Relaxed surfaces of Be2Ge5N8 (P21/m)

Miller indices refer to the conventional cell with roughly a = 10.4 Å, b = 6.1 Å, c = 5.0 Å, beta = 90.6°. A slab's termination, or an adsorbate's site, needn't be the most stable one. Unless it was free, the lattice is the bulk crystal's, which may come from another functional.

A (100) slab (4 Be, 10 Ge and 16 N atoms), relaxed in r2SCAN:
30
Lattice="4.9651 0 0 0 6.0643 0 0 0 22.7165" pbc="T T F"
N 3.494 4.548 6.975
N 3.469 1.516 7.084
Be 1.889 4.548 7.247
Be 1.863 1.516 7.254
N 1.159 0.015 7.743
N 1.159 3.017 7.743
Ge 4.213 3.041 7.74
Ge 4.213 6.055 7.74
N 3.612 3.099 9.549
N 3.612 5.997 9.549
Ge 1.781 0.011 9.581
Ge 1.781 3.021 9.581
N 1.084 4.548 10.315
N 1.234 1.516 10.456
Ge 4.221 4.548 10.495
Ge 0.744 1.516 12.222
N 3.731 4.548 12.261
N 3.881 1.516 12.401
Ge 3.184 3.043 13.136
Ge 3.184 6.054 13.136
N 1.353 0.067 13.168
N 1.353 2.965 13.168
Ge 0.752 0.009 14.976
Ge 0.752 3.023 14.976
N 3.806 3.048 14.974
N 3.806 6.049 14.974
Be 3.076 1.516 15.469
Be 3.102 4.548 15.462
N 1.496 4.548 15.632
N 1.471 1.516 15.742
